Relaxed structures: InS

In InS, a fraction x of the S atoms was replaced by Se. Every composition used one cell of 8 atoms with 4 of these sites, and the atoms and the lattice relaxed.

InS (C2/m), relaxed in rVV10 (our DFT code):
{"group": "C2/m", "cell": {"a": 6.847, "b": 3.953, "c": 8.427, "beta": 105.69}, "sites": [["In", "4i", 0.0582, 0, 0.1748], ["S", "4i", 0.2268, 0, 0.6801]]}

InS (C2/m), relaxed in HSE06+D3(BJ) (our DFT code):
{"group": "C2/m", "cell": {"a": 6.659, "b": 3.844, "c": 8.254, "beta": 105.59}, "sites": [["In", "4i", 0.0581, 0, 0.1742], ["S", "4i", 0.2268, 0, 0.6804]]}

InS (C2/m), relaxed in vdW-DF-C09 (SIESTA):
{"group": "C2/m", "cell": {"a": 6.736, "b": 3.889, "c": 8.316, "beta": 105.66}, "sites": [["In", "4i", 0.0582, 0, 0.1742], ["S", "4i", 0.2248, 0, 0.6747]]}

In4SeS3 (Pm), relaxed in r2SCAN+D3(BJ) (our DFT code):
{"group": "Pm", "cell": {"a": 6.778, "b": 3.916, "c": 8.541, "beta": 105.29}, "sites": [["In", "1a", 0.0592, 0, 0.1682], ["In", "1a", 0.9448, 0, 0.8296], ["In", "1b", 0.4414, 0.5, 0.8266], ["In", "1b", 0.5511, 0.5, 0.1649], ["S", "1a", 0.2294, 0, 0.6875], ["S", "1b", 0.2693, 0.5, 0.3072], ["S", "1b", 0.7313, 0.5, 0.6914], ["Se", "1a", 0.7736, 0, 0.3245]]}

In4SeS3 (Pm), relaxed in rVV10 (our DFT code):
{"group": "Pm", "cell": {"a": 6.915, "b": 3.995, "c": 8.521, "beta": 105.61}, "sites": [["In", "1a", 0.0607, 0, 0.1725], ["In", "1a", 0.9442, 0, 0.8268], ["In", "1b", 0.4398, 0.5, 0.8221], ["In", "1b", 0.5516, 0.5, 0.1675], ["S", "1a", 0.2271, 0, 0.6809], ["S", "1b", 0.2715, 0.5, 0.3133], ["S", "1b", 0.7301, 0.5, 0.6859], ["Se", "1a", 0.7749, 0, 0.3311]]}

In4SeS3 (Pm), relaxed in HSE06+D3(BJ) (our DFT code):
{"group": "Pm", "cell": {"a": 6.716, "b": 3.88, "c": 8.34, "beta": 105.51}, "sites": [["In", "1a", 0.0609, 0, 0.1718], ["In", "1a", 0.9445, 0, 0.8273], ["In", "1b", 0.4397, 0.5, 0.8228], ["In", "1b", 0.5512, 0.5, 0.1669], ["S", "1a", 0.227, 0, 0.6808], ["S", "1b", 0.2718, 0.5, 0.3141], ["S", "1b", 0.7299, 0.5, 0.6862], ["Se", "1a", 0.7749, 0, 0.3301]]}

In4SeS3 (Pm), relaxed in vdW-DF-C09 (SIESTA):
{"group": "Pm", "cell": {"a": 6.802, "b": 3.93, "c": 8.411, "beta": 105.55}, "sites": [["In", "1a", 0.062, 0, 0.1723], ["In", "1a", 0.9452, 0, 0.8278], ["In", "1b", 0.4394, 0.5, 0.8228], ["In", "1b", 0.5499, 0.5, 0.1667], ["S", "1a", 0.2253, 0, 0.6753], ["S", "1b", 0.2738, 0.5, 0.3203], ["S", "1b", 0.7288, 0.5, 0.6816], ["Se", "1a", 0.7756, 0, 0.3333]]}

In2SeS (P2/m), relaxed in r2SCAN+D3(BJ) (our DFT code):
{"group": "P2/m", "cell": {"a": 6.837, "b": 3.955, "c": 8.614, "beta": 104.76}, "sites": [["In", "2m", 0.051, 0, 0.1672], ["In", "2n", 0.4442, 0.5, 0.8325], ["S", "2m", 0.2365, 0, 0.6979], ["Se", "2n", 0.2696, 0.5, 0.3233]]}

In2SeS (P2/m), relaxed in rVV10 (our DFT code):
{"group": "P2/m", "cell": {"a": 6.977, "b": 4.038, "c": 8.586, "beta": 104.94}, "sites": [["In", "2m", 0.0513, 0, 0.1707], ["In", "2n", 0.4438, 0.5, 0.829], ["S", "2m", 0.2359, 0, 0.6922], ["Se", "2n", 0.2704, 0.5, 0.3305]]}

In2SeS (P2/m), relaxed in HSE06+D3(BJ) (our DFT code):
{"group": "P2/m", "cell": {"a": 6.77, "b": 3.917, "c": 8.406, "beta": 104.98}, "sites": [["In", "2m", 0.0518, 0, 0.1701], ["In", "2n", 0.4432, 0.5, 0.8295], ["S", "2m", 0.2345, 0, 0.6915], ["Se", "2n", 0.2715, 0.5, 0.3299]]}

In2SeS (P2/m), relaxed in vdW-DF-C09 (SIESTA):
{"group": "P2/m", "cell": {"a": 6.861, "b": 3.972, "c": 8.491, "beta": 105.01}, "sites": [["In", "2m", 0.0507, 0, 0.1698], ["In", "2n", 0.4432, 0.5, 0.8297], ["S", "2m", 0.2334, 0, 0.6866], ["Se", "2n", 0.2718, 0.5, 0.3329]]}

In4Se3S (Pm), relaxed in r2SCAN+D3(BJ) (our DFT code):
{"group": "Pm", "cell": {"a": 6.91, "b": 3.992, "c": 8.697, "beta": 105.3}, "sites": [["In", "1a", 0.056, 0, 0.1644], ["In", "1a", 0.9488, 0, 0.8326], ["In", "1b", 0.4396, 0.5, 0.83], ["In", "1b", 0.5521, 0.5, 0.1623], ["S", "1a", 0.2327, 0, 0.6977], ["Se", "1a", 0.7706, 0, 0.3138], ["Se", "1b", 0.272, 0.5, 0.3179], ["Se", "1b", 0.7282, 0.5, 0.6812]]}

In4Se3S (Pm), relaxed in rVV10 (our DFT code):
{"group": "Pm", "cell": {"a": 7.06, "b": 4.079, "c": 8.674, "beta": 105.63}, "sites": [["In", "1a", 0.0574, 0, 0.1685], ["In", "1a", 0.9484, 0, 0.8294], ["In", "1b", 0.438, 0.5, 0.8257], ["In", "1b", 0.5527, 0.5, 0.1653], ["S", "1a", 0.2306, 0, 0.6912], ["Se", "1a", 0.7721, 0, 0.3201], ["Se", "1b", 0.2744, 0.5, 0.3253], ["Se", "1b", 0.7266, 0.5, 0.6744]]}

In4Se3S (Pm), relaxed in HSE06+D3(BJ) (our DFT code):
{"group": "Pm", "cell": {"a": 6.84, "b": 3.951, "c": 8.484, "beta": 105.52}, "sites": [["In", "1a", 0.0575, 0, 0.1678], ["In", "1a", 0.9485, 0, 0.8301], ["In", "1b", 0.4379, 0.5, 0.8264], ["In", "1b", 0.5525, 0.5, 0.1647], ["S", "1a", 0.2302, 0, 0.6905], ["Se", "1a", 0.7725, 0, 0.3201], ["Se", "1b", 0.2746, 0.5, 0.3255], ["Se", "1b", 0.7264, 0.5, 0.675]]}

In4Se3S (Pm), relaxed in vdW-DF-C09 (SIESTA):
{"group": "Pm", "cell": {"a": 6.941, "b": 4.012, "c": 8.574, "beta": 105.52}, "sites": [["In", "1a", 0.0577, 0, 0.1678], ["In", "1a", 0.9503, 0, 0.8307], ["In", "1b", 0.4373, 0.5, 0.8266], ["In", "1b", 0.5514, 0.5, 0.1645], ["S", "1a", 0.229, 0, 0.6853], ["Se", "1a", 0.7727, 0, 0.3226], ["Se", "1b", 0.275, 0.5, 0.3291], ["Se", "1b", 0.7265, 0.5, 0.6733]]}

InSe (C2/m), relaxed in rVV10 (our DFT code):
{"group": "C2/m", "cell": {"a": 7.136, "b": 4.12, "c": 8.739, "beta": 105.75}, "sites": [["In", "4i", 0.056, 0, 0.1685], ["Se", "4i", 0.2267, 0, 0.6792]]}

InSe (started in C2/m), relaxed in HSE06+D3(BJ) (our DFT code):
{"group": "R-3m", "cell": {"a": 3.987, "c": 24.694}, "sites": [["In", "6c", 0, 0, 0.4441], ["Se", "6c", 0, 0, 0.2736]]}

InSe (C2/m), relaxed in vdW-DF-C09 (SIESTA):
{"group": "C2/m", "cell": {"a": 7.016, "b": 4.051, "c": 8.646, "beta": 105.63}, "sites": [["In", "4i", 0.0555, 0, 0.1674], ["Se", "4i", 0.2261, 0, 0.6766]]}
